Relaxed surfaces of Cs2Pd29NiS4 (P1)

Miller indices refer to the conventional cell with roughly a = 8.3 Å, b = 4.8 Å, c = 16.4 Å, alpha = 89.8°, beta = 90.3°, gamma = 90.1°. A slab's termination, or an adsorbate's site, needn't be the most stable one. Unless it was free, the lattice is the bulk crystal's, which may come from another functional.

A (001) slab (2 Cs, 1 Ni, 29 Pd and 4 S atoms, net moment 5.6 μB), relaxed in r2SCAN with the first 30 atoms held:
36
Lattice="4.813 0 0 -0.021 8.3343 0 0 0 32.7137" pbc="T T F"
Pd 4.066 1.33 11.813
Pd 1.568 2.815 11.791
Pd 3.979 4.142 11.799
Pd 1.666 5.582 11.789
Pd 1.574 8.251 11.797
Ni 3.958 7.009 11.975
Pd 3.198 5.563 14.043
Pd 0.77 6.95 14.047
Pd 0.795 1.382 14.066
Pd 3.215 2.784 14.058
Pd 0.81 4.166 14.052
Pd 3.184 8.327 14.069
Pd 0 0.004 16.32
Pd 2.405 1.392 16.343
Pd -0.005 2.782 16.308
Pd 2.397 4.167 16.313
Pd 4.797 5.557 16.33
Pd 2.386 6.943 16.302
Pd 1.6 0.007 18.583
Pd 4.006 1.375 18.588
Pd 1.61 2.778 18.585
Pd 3.995 4.17 18.579
Pd 1.591 5.542 18.574
Pd 4.009 6.946 18.579
Pd 3.23 5.502 20.847
Pd 0.738 6.94 20.845
Pd 3.238 0.04 20.856
Pd 0.828 1.34 20.86
Pd 3.147 2.772 20.859
Pd 0.822 4.211 20.85
Cs 2.287 4.269 8.568
S 2.415 1.352 10.265
S 4.704 5.791 10.354
S 4.804 2.806 22.381
S 2.395 6.899 22.398
Cs -0.009 8.324 24.168

A (001) slab with H added as an adsorbate (4 Cs, 1 H, 2 Ni, 58 Pd and 8 S atoms, net moment 10.1 μB), relaxed in r2SCAN with the first 66 atoms held:
73
Lattice="4.792 8.3343 0 -9.626 0 0 0 0 32.7137" pbc="T T F"
Cs -4.822 8.324 7.295
Cs -0.009 8.324 7.295
S -4.822 2.806 9.083
S -0.009 2.806 9.083
S -2.418 6.899 9.065
S 2.395 6.899 9.065
Pd -6.388 0.04 10.608
Pd -1.575 0.04 10.608
Pd -8.798 1.34 10.604
Pd -3.985 1.34 10.604
Pd -6.479 2.772 10.605
Pd -1.666 2.772 10.605
Pd -3.991 4.211 10.614
Pd 0.822 4.211 10.614
Pd -6.396 5.502 10.617
Pd -1.583 5.502 10.617
Pd -4.075 6.94 10.618
Pd 0.738 6.94 10.618
Pd -8.026 0.007 12.881
Pd -3.213 0.007 12.881
Pd -5.62 1.375 12.876
Pd -0.807 1.375 12.876
Pd -8.016 2.778 12.878
Pd -3.203 2.778 12.878
Pd -5.631 4.17 12.885
Pd -0.818 4.17 12.885
Pd -3.222 5.542 12.889
Pd 1.591 5.542 12.889
Pd -5.617 6.946 12.885
Pd -0.804 6.946 12.885
Pd -4.813 0.004 15.143
Pd 0 0.004 15.143
Pd -7.221 1.392 15.121
Pd -2.408 1.392 15.121
Pd -4.829 5.557 15.134
Pd -0.016 5.557 15.134
Pd -4.818 2.782 15.156
Pd -0.005 2.782 15.156
Pd -7.229 4.167 15.151
Pd -2.416 4.167 15.151
Pd -2.427 6.943 15.162
Pd 2.386 6.943 15.162
Pd -4.019 1.382 17.398
Pd 0.795 1.382 17.398
Pd -6.411 2.784 17.405
Pd -1.598 2.784 17.405
Pd -4.003 4.166 17.412
Pd 0.81 4.166 17.412
Pd -1.615 5.563 17.421
Pd 3.198 5.563 17.421
Pd -4.043 6.95 17.417
Pd 0.77 6.95 17.417
Pd -1.629 8.327 17.394
Pd 3.184 8.327 17.394
Ni -0.855 7.009 19.489
Ni 3.958 7.009 19.489
Pd -5.56 1.33 19.65
Pd -0.747 1.33 19.65
Pd -3.245 2.815 19.673
Pd 1.568 2.815 19.673
Pd -5.647 4.142 19.664
Pd -0.834 4.142 19.664
Pd -3.147 5.582 19.675
Pd 1.666 5.582 19.675
Pd -3.239 8.251 19.667
Pd 1.574 8.251 19.667
H -4.836 2.785 20.448
S -4.907 5.837 21.123
S -0.111 5.79 21.109
S -7.258 1.336 21.216
S -2.361 1.313 21.216
Cs -2.534 4.257 22.89
Cs 2.296 4.276 22.892

A (001) slab with H added as an adsorbate (4 Cs, 1 H, 2 Ni, 58 Pd and 8 S atoms, net moment 10.1 μB), relaxed in r2SCAN with the first 66 atoms held:
73
Lattice="4.792 8.3343 0 -9.626 0 0 0 0 32.7137" pbc="T T F"
Cs -2.526 4.269 7.318
Cs 2.287 4.269 7.318
S -7.211 1.352 9.015
S -2.398 1.352 9.015
S -4.922 5.791 9.104
S -0.109 5.791 9.104
Pd -3.245 2.815 10.541
Pd 1.568 2.815 10.541
Pd -5.647 4.142 10.549
Pd -0.834 4.142 10.549
Pd -3.147 5.582 10.539
Pd 1.666 5.582 10.539
Pd -3.239 8.251 10.547
Pd 1.574 8.251 10.547
Pd -5.56 1.33 10.563
Pd -0.747 1.33 10.563
Ni -0.855 7.009 10.725
Ni 3.958 7.009 10.725
Pd -4.019 1.382 12.816
Pd 0.795 1.382 12.816
Pd -6.411 2.784 12.808
Pd -1.598 2.784 12.808
Pd -4.003 4.166 12.802
Pd 0.81 4.166 12.802
Pd -1.615 5.563 12.793
Pd 3.198 5.563 12.793
Pd -4.043 6.95 12.797
Pd 0.77 6.95 12.797
Pd -1.629 8.327 12.819
Pd 3.184 8.327 12.819
Pd -4.813 0.004 15.07
Pd 0 0.004 15.07
Pd -7.221 1.392 15.093
Pd -2.408 1.392 15.093
Pd -4.818 2.782 15.058
Pd -0.005 2.782 15.058
Pd -7.229 4.167 15.063
Pd -2.416 4.167 15.063
Pd -4.829 5.557 15.08
Pd -0.016 5.557 15.08
Pd -2.427 6.943 15.052
Pd 2.386 6.943 15.052
Pd -8.026 0.007 17.333
Pd -3.213 0.007 17.333
Pd -5.62 1.375 17.338
Pd -0.807 1.375 17.338
Pd -8.016 2.778 17.335
Pd -3.203 2.778 17.335
Pd -5.631 4.17 17.329
Pd -0.818 4.17 17.329
Pd -3.222 5.542 17.324
Pd 1.591 5.542 17.324
Pd -5.617 6.946 17.329
Pd -0.804 6.946 17.329
Pd -6.388 0.04 19.606
Pd -1.575 0.04 19.606
Pd -8.798 1.34 19.61
Pd -3.985 1.34 19.61
Pd -6.479 2.772 19.609
Pd -1.666 2.772 19.609
Pd -3.991 4.211 19.6
Pd 0.822 4.211 19.6
Pd -6.396 5.502 19.597
Pd -1.583 5.502 19.597
Pd -4.075 6.94 19.595
Pd 0.738 6.94 19.595
H -2.41 1.371 20.404
S 0.037 2.818 21.148
S -4.862 2.845 21.15
S 2.378 6.842 21.171
S -2.417 6.899 21.151
Cs -4.8 0.003 22.909
Cs -4.832 8.315 22.908

A (001) slab with H added as an adsorbate (4 Cs, 1 H, 2 Ni, 58 Pd and 8 S atoms, net moment 9.6 μB), relaxed in r2SCAN with the first 66 atoms held:
73
Lattice="4.792 8.3343 0 -9.626 0 0 0 0 32.7137" pbc="T T F"
Cs -4.822 8.324 7.295
Cs -0.009 8.324 7.295
S -4.822 2.806 9.083
S -0.009 2.806 9.083
S -2.418 6.899 9.065
S 2.395 6.899 9.065
Pd -6.388 0.04 10.608
Pd -1.575 0.04 10.608
Pd -8.798 1.34 10.604
Pd -3.985 1.34 10.604
Pd -6.479 2.772 10.605
Pd -1.666 2.772 10.605
Pd -3.991 4.211 10.614
Pd 0.822 4.211 10.614
Pd -6.396 5.502 10.617
Pd -1.583 5.502 10.617
Pd -4.075 6.94 10.618
Pd 0.738 6.94 10.618
Pd -8.026 0.007 12.881
Pd -3.213 0.007 12.881
Pd -5.62 1.375 12.876
Pd -0.807 1.375 12.876
Pd -8.016 2.778 12.878
Pd -3.203 2.778 12.878
Pd -5.631 4.17 12.885
Pd -0.818 4.17 12.885
Pd -3.222 5.542 12.889
Pd 1.591 5.542 12.889
Pd -5.617 6.946 12.885
Pd -0.804 6.946 12.885
Pd -4.813 0.004 15.143
Pd 0 0.004 15.143
Pd -7.221 1.392 15.121
Pd -2.408 1.392 15.121
Pd -4.829 5.557 15.134
Pd -0.016 5.557 15.134
Pd -4.818 2.782 15.156
Pd -0.005 2.782 15.156
Pd -7.229 4.167 15.151
Pd -2.416 4.167 15.151
Pd -2.427 6.943 15.162
Pd 2.386 6.943 15.162
Pd -4.019 1.382 17.398
Pd 0.795 1.382 17.398
Pd -6.411 2.784 17.405
Pd -1.598 2.784 17.405
Pd -4.003 4.166 17.412
Pd 0.81 4.166 17.412
Pd -1.615 5.563 17.421
Pd 3.198 5.563 17.421
Pd -4.043 6.95 17.417
Pd 0.77 6.95 17.417
Pd -1.629 8.327 17.394
Pd 3.184 8.327 17.394
Ni -0.855 7.009 19.489
Ni 3.958 7.009 19.489
Pd -5.56 1.33 19.65
Pd -0.747 1.33 19.65
Pd -3.245 2.815 19.673
Pd 1.568 2.815 19.673
Pd -5.647 4.142 19.664
Pd -0.834 4.142 19.664
Pd -3.147 5.582 19.675
Pd 1.666 5.582 19.675
Pd -3.239 8.251 19.667
Pd 1.574 8.251 19.667
H 2.528 6.955 20.342
S -4.885 5.792 21.098
S -0.157 5.772 21.122
S -7.21 1.35 21.201
S -2.388 1.397 21.21
Cs -2.544 4.27 22.928
Cs 2.289 4.276 22.876
